Relaxed structures from a DFT study of CF4 adsorbed on amorphous InGaZnO4 with 6.9 OH per nm²

They can include metastable forms and reference structures, such as a clean host or a free molecule. Learned potentials proposed many of the starting structures, and made any amorphous part.

A slab (CF4Ga12H14In12O55Zn12), relaxed in r2SCAN+rVV10 with the first 49 atoms held:
110
Lattice="10.829 0 0 0.3179 10.7511 0 0 0 29" pbc="T T F"
H 6.159 1.301 5.038
H 9.985 6.903 5
O 6.706 1.677 5.732
H 1.831 8.44 5.737
O 10.09 6.826 5.95
H 6.772 5.285 6.134
O 8.868 9.608 6.05
O 2.513 8.651 6.381
H 3.297 10.146 6.561
Zn 3.717 7.121 6.902
Zn 6.086 3.032 7.03
O 6.423 4.947 6.963
O 2.601 5.678 7.016
In 7.698 0.346 7.124
Zn 0.766 6.134 7.088
Ga 9.493 8.29 7.071
O 3.888 10.652 7.162
O 5.386 7.717 7.442
O 4.489 2.702 8.114
O 0.259 7.92 8.051
O 1.716 3.176 8.243
Zn 1.709 9.127 8.236
Ga 4.83 9.322 8.173
O 7.258 2.042 8.269
In 2.622 1.39 8.402
H 9.552 5.044 8.396
O 10.501 5.272 8.447
O 8.415 7.617 8.45
O 6.345 10.305 8.376
In 3.377 4.463 8.578
In 6.727 6.307 8.645
O 9.246 10.389 8.787
O 0.994 0.127 8.881
O 3.435 8.629 9.243
In 5.629 1.426 9.6
O 8.09 4.944 9.619
O 4.987 5.459 9.582
Ga 10.218 0.599 9.681
O 9.913 2.411 9.734
Zn 8.079 2.971 9.749
In 10.23 7.105 9.838
In 7.68 9.351 9.783
In 0.573 3.853 9.89
O 3.678 0.929 10.12
O 2.184 5.177 10.183
Zn 4.381 7.154 10.381
O 6.287 7.765 10.385
O 6.467 2.804 10.964
Zn 2.419 8.977 10.968
O 0.566 8.503 10.882
O 6.586 0.078 10.97
O 1.54 2.358 11.113
O 10.399 5.536 11.212
Zn 5.676 4.578 11.29
Ga 8.678 4.977 11.437
O 8.77 8.319 11.438
O 9.962 0.341 11.521
Ga 2.893 1.192 11.863
O 3.297 7.316 11.902
Ga 7.122 7.546 12.086
Ga 10.279 9.335 12.082
O 8.902 3.292 12.189
O 7.182 5.717 12.213
In 2.304 5.429 12.278
O 3.046 10.108 12.325
In 10.751 2.175 12.434
In 6.534 1.26 12.596
O 4.261 4.608 12.658
O 4.447 1.651 12.882
Zn 4.097 8.612 13.147
O 5.999 8.49 13.181
O 1.631 1.337 13.449
O 0.959 4.069 13.52
Ga 4.729 3.243 13.762
O 1.327 6.592 13.832
O 10.809 9.621 13.826
O 6.598 2.933 14.024
Ga 8.402 3.35 13.996
O 7.428 0.036 14.055
Zn 1.893 10.295 14.182
H 1.861 7.279 14.286
O 9.745 2.108 14.43
O 8.364 7.917 14.439
O 9.114 4.938 14.516
Ga 7.021 9.181 14.56
Zn 9.226 0.309 14.726
Ga 0.197 5.359 14.739
O 2.914 8.689 14.733
In 1.481 2.564 15.084
Zn 10.263 8.416 15.23
O 3.601 3.184 15.261
Ga 8.46 6.379 15.48
H 3.394 8.767 15.566
H 3.682 3.942 15.851
O 10.281 6.673 15.94
O 1.405 0.679 16.008
O 6.047 9.069 16.09
O 0.946 4.282 16.181
O 9.944 10.039 16.347
H 0.633 0.429 16.534
O 7.066 6.069 16.552
H 5.983 9.903 16.563
H 6.581 6.896 16.68
F 8.094 3.19 16.804
H 0.462 4.33 17.01
H 9.277 9.971 17.035
F 7.057 1.31 17.07
F 5.95 3.166 17.136
C 7.091 2.591 17.439
F 7.302 2.66 18.741

A slab (CF4Ga12H14In12O55Zn12), relaxed in r2SCAN+rVV10 with the first 49 atoms held:
110
Lattice="10.829 0 0 0.3179 10.7511 0 0 0 29" pbc="T T F"
H 6.159 1.301 5.038
H 9.985 6.903 5
O 6.706 1.677 5.732
H 1.831 8.44 5.737
O 10.09 6.826 5.95
H 6.772 5.285 6.134
O 8.868 9.608 6.05
O 2.513 8.651 6.381
H 3.297 10.146 6.561
Zn 3.717 7.121 6.902
Zn 6.086 3.032 7.03
O 6.423 4.947 6.963
O 2.601 5.678 7.016
In 7.698 0.346 7.124
Zn 0.766 6.134 7.088
Ga 9.493 8.29 7.071
O 3.888 10.652 7.162
O 5.386 7.717 7.442
O 4.489 2.702 8.114
O 0.259 7.92 8.051
O 1.716 3.176 8.243
Zn 1.709 9.127 8.236
Ga 4.83 9.322 8.173
O 7.258 2.042 8.269
In 2.622 1.39 8.402
H 9.552 5.044 8.396
O 10.501 5.272 8.447
O 8.415 7.617 8.45
O 6.345 10.305 8.376
In 3.377 4.463 8.578
In 6.727 6.307 8.645
O 9.246 10.389 8.787
O 0.994 0.127 8.881
O 3.435 8.629 9.243
In 5.629 1.426 9.6
O 8.09 4.944 9.619
O 4.987 5.459 9.582
Ga 10.218 0.599 9.681
O 9.913 2.411 9.734
Zn 8.079 2.971 9.749
In 10.23 7.105 9.838
In 7.68 9.351 9.783
In 0.573 3.853 9.89
O 3.678 0.929 10.12
O 2.184 5.177 10.183
Zn 4.381 7.154 10.381
O 6.287 7.765 10.385
O 6.467 2.804 10.964
Zn 2.419 8.977 10.968
O 0.567 8.502 10.881
O 6.589 0.079 10.968
O 1.538 2.362 11.116
O 10.399 5.537 11.213
Zn 5.67 4.575 11.295
Ga 8.678 4.977 11.435
O 8.771 8.319 11.438
O 9.964 0.343 11.522
Ga 2.893 1.193 11.86
O 3.299 7.316 11.906
Ga 7.122 7.543 12.084
Ga 10.28 9.336 12.08
O 8.907 3.297 12.196
O 7.183 5.715 12.215
In 2.302 5.431 12.282
O 3.042 10.111 12.321
In 10.753 2.178 12.442
In 6.537 1.26 12.595
O 4.256 4.602 12.665
O 4.449 1.648 12.87
Zn 4.098 8.616 13.147
O 6.001 8.489 13.176
O 1.632 1.343 13.451
O 0.962 4.072 13.531
Ga 4.728 3.233 13.765
O 1.322 6.599 13.839
O 10.813 9.62 13.824
O 6.597 2.935 14.015
Ga 8.397 3.349 14
O 7.431 0.038 14.056
Zn 1.892 10.301 14.18
H 1.864 7.27 14.303
O 9.739 2.108 14.439
O 8.367 7.92 14.445
O 9.108 4.925 14.555
Ga 7.022 9.181 14.554
Zn 9.23 0.305 14.725
O 2.943 8.728 14.748
Ga 0.197 5.356 14.752
In 1.496 2.562 15.093
Zn 10.273 8.413 15.227
O 3.627 3.107 15.277
Ga 8.459 6.385 15.494
H 3.456 8.87 15.552
H 3.773 3.787 15.942
F 3.885 6.116 15.874
O 10.282 6.675 15.946
O 1.402 0.678 16.013
O 6.024 9.096 16.071
O 0.961 4.282 16.185
O 9.956 10.036 16.345
H 0.624 0.426 16.529
H 5.968 9.935 16.536
O 7.056 6.111 16.563
H 6.591 6.95 16.685
H 0.496 4.333 17.025
H 9.305 9.963 17.047
C 3.527 6.301 17.14
F 2.303 6.792 17.191
F 4.364 7.136 17.724
F 3.563 5.126 17.766

A slab (CF4Ga12H14In12O55Zn12), relaxed in r2SCAN+rVV10 with the first 49 atoms held:
110
Lattice="10.829 0 0 0.3179 10.7511 0 0 0 29" pbc="T T F"
H 6.159 1.301 5.038
H 9.985 6.903 5
O 6.706 1.677 5.732
H 1.831 8.44 5.737
O 10.09 6.826 5.95
H 6.772 5.285 6.134
O 8.868 9.608 6.05
O 2.513 8.651 6.381
H 3.297 10.146 6.561
Zn 3.717 7.121 6.902
Zn 6.086 3.032 7.03
O 6.423 4.947 6.963
O 2.601 5.678 7.016
In 7.698 0.346 7.124
Zn 0.766 6.134 7.088
Ga 9.493 8.29 7.071
O 3.888 10.652 7.162
O 5.386 7.717 7.442
O 4.489 2.702 8.114
O 0.259 7.92 8.051
O 1.716 3.176 8.243
Zn 1.709 9.127 8.236
Ga 4.83 9.322 8.173
O 7.258 2.042 8.269
In 2.622 1.39 8.402
H 9.552 5.044 8.396
O 10.501 5.272 8.447
O 8.415 7.617 8.45
O 6.345 10.305 8.376
In 3.377 4.463 8.578
In 6.727 6.307 8.645
O 9.246 10.389 8.787
O 0.994 0.127 8.881
O 3.435 8.629 9.243
In 5.629 1.426 9.6
O 8.09 4.944 9.619
O 4.987 5.459 9.582
Ga 10.218 0.599 9.681
O 9.913 2.411 9.734
Zn 8.079 2.971 9.749
In 10.23 7.105 9.838
In 7.68 9.351 9.783
In 0.573 3.853 9.89
O 3.678 0.929 10.12
O 2.184 5.177 10.183
Zn 4.381 7.154 10.381
O 6.287 7.765 10.385
O 6.467 2.804 10.964
Zn 2.419 8.977 10.968
O 0.566 8.503 10.882
O 6.586 0.078 10.97
O 1.54 2.359 11.113
O 10.399 5.536 11.212
Zn 5.676 4.578 11.29
Ga 8.678 4.977 11.437
O 8.77 8.319 11.438
O 9.962 0.341 11.521
Ga 2.894 1.192 11.863
O 3.298 7.317 11.903
Ga 7.122 7.545 12.086
Ga 10.279 9.335 12.082
O 8.902 3.292 12.19
O 7.182 5.716 12.213
In 2.304 5.43 12.277
O 3.047 10.108 12.325
In 10.752 2.176 12.435
In 6.536 1.261 12.595
O 4.262 4.608 12.657
O 4.448 1.651 12.882
Zn 4.098 8.612 13.147
O 6 8.489 13.181
O 1.632 1.338 13.449
O 0.96 4.069 13.52
Ga 4.73 3.243 13.762
O 1.327 6.593 13.832
O 10.811 9.621 13.826
O 6.599 2.934 14.025
Ga 8.402 3.351 13.997
O 7.431 0.036 14.051
Zn 1.893 10.296 14.181
H 1.861 7.28 14.286
O 9.745 2.109 14.431
O 8.365 7.92 14.443
O 9.115 4.94 14.517
Ga 7.021 9.183 14.559
Zn 9.227 0.31 14.726
Ga 0.197 5.36 14.739
O 2.917 8.693 14.734
In 1.483 2.565 15.084
Zn 10.265 8.417 15.231
O 3.603 3.185 15.263
Ga 8.461 6.381 15.482
H 3.398 8.773 15.566
H 3.684 3.944 15.851
O 10.282 6.674 15.941
O 1.407 0.681 16.009
O 6.046 9.079 16.088
O 0.949 4.284 16.18
O 9.949 10.042 16.347
H 0.633 0.429 16.531
O 7.064 6.073 16.552
H 5.981 9.916 16.555
H 6.58 6.9 16.679
F 8.096 3.208 16.812
F 7.082 1.31 17.035
H 0.465 4.332 17.01
H 9.285 9.976 17.038
F 5.957 3.151 17.163
C 7.106 2.581 17.439
F 7.329 2.616 18.741

A slab (CF4Ga12H14In12O55Zn12), relaxed in r2SCAN+rVV10 with the first 49 atoms held:
110
Lattice="10.829 0 0 0.3179 10.7511 0 0 0 29" pbc="T T F"
H 6.159 1.301 5.038
H 9.985 6.903 5
O 6.706 1.677 5.732
H 1.831 8.44 5.737
O 10.09 6.826 5.95
H 6.772 5.285 6.134
O 8.868 9.608 6.05
O 2.513 8.651 6.381
H 3.297 10.146 6.561
Zn 3.717 7.121 6.902
Zn 6.086 3.032 7.03
O 6.423 4.947 6.963
O 2.601 5.678 7.016
In 7.698 0.346 7.124
Zn 0.766 6.134 7.088
Ga 9.493 8.29 7.071
O 3.888 10.652 7.162
O 5.386 7.717 7.442
O 4.489 2.702 8.114
O 0.259 7.92 8.051
O 1.716 3.176 8.243
Zn 1.709 9.127 8.236
Ga 4.83 9.322 8.173
O 7.258 2.042 8.269
In 2.622 1.39 8.402
H 9.552 5.044 8.396
O 10.501 5.272 8.447
O 8.415 7.617 8.45
O 6.345 10.305 8.376
In 3.377 4.463 8.578
In 6.727 6.307 8.645
O 9.246 10.389 8.787
O 0.994 0.127 8.881
O 3.435 8.629 9.243
In 5.629 1.426 9.6
O 8.09 4.944 9.619
O 4.987 5.459 9.582
Ga 10.218 0.599 9.681
O 9.913 2.411 9.734
Zn 8.079 2.971 9.749
In 10.23 7.105 9.838
In 7.68 9.351 9.783
In 0.573 3.853 9.89
O 3.678 0.929 10.12
O 2.184 5.177 10.183
Zn 4.381 7.154 10.381
O 6.287 7.765 10.385
O 6.467 2.804 10.964
Zn 2.419 8.977 10.968
O 0.566 8.503 10.882
O 6.586 0.078 10.97
O 1.54 2.359 11.112
O 10.399 5.537 11.212
Zn 5.676 4.578 11.29
Ga 8.678 4.978 11.437
O 8.769 8.319 11.439
O 9.962 0.341 11.521
Ga 2.894 1.192 11.863
O 3.298 7.317 11.903
Ga 7.121 7.546 12.086
Ga 10.279 9.335 12.082
O 8.902 3.293 12.189
O 7.182 5.717 12.213
In 2.304 5.43 12.277
O 3.046 10.108 12.325
In 10.752 2.176 12.434
In 6.536 1.262 12.595
O 4.262 4.609 12.657
O 4.447 1.651 12.882
Zn 4.098 8.613 13.148
O 5.999 8.489 13.181
O 1.632 1.338 13.448
O 0.959 4.07 13.519
Ga 4.729 3.243 13.761
O 1.327 6.594 13.831
O 10.81 9.621 13.826
O 6.599 2.934 14.025
Ga 8.402 3.352 13.996
O 7.431 0.037 14.051
Zn 1.893 10.296 14.181
H 1.86 7.281 14.286
O 9.745 2.11 14.43
O 8.364 7.921 14.445
O 9.114 4.941 14.515
Ga 7.019 9.184 14.56
Zn 9.227 0.311 14.726
Ga 0.197 5.361 14.737
O 2.917 8.693 14.735
In 1.482 2.566 15.083
Zn 10.263 8.419 15.233
O 3.602 3.186 15.262
Ga 8.461 6.382 15.482
H 3.399 8.775 15.566
H 3.682 3.946 15.849
O 10.281 6.675 15.941
O 1.406 0.681 16.009
O 6.04 9.085 16.087
O 0.947 4.285 16.179
O 9.948 10.044 16.348
H 0.631 0.43 16.531
O 7.064 6.071 16.552
H 5.978 9.922 16.553
H 6.579 6.898 16.68
F 8.092 3.212 16.806
F 7.075 1.317 17.038
H 0.464 4.334 17.009
H 9.284 9.979 17.039
F 5.95 3.16 17.146
C 7.098 2.59 17.433
F 7.314 2.635 18.736
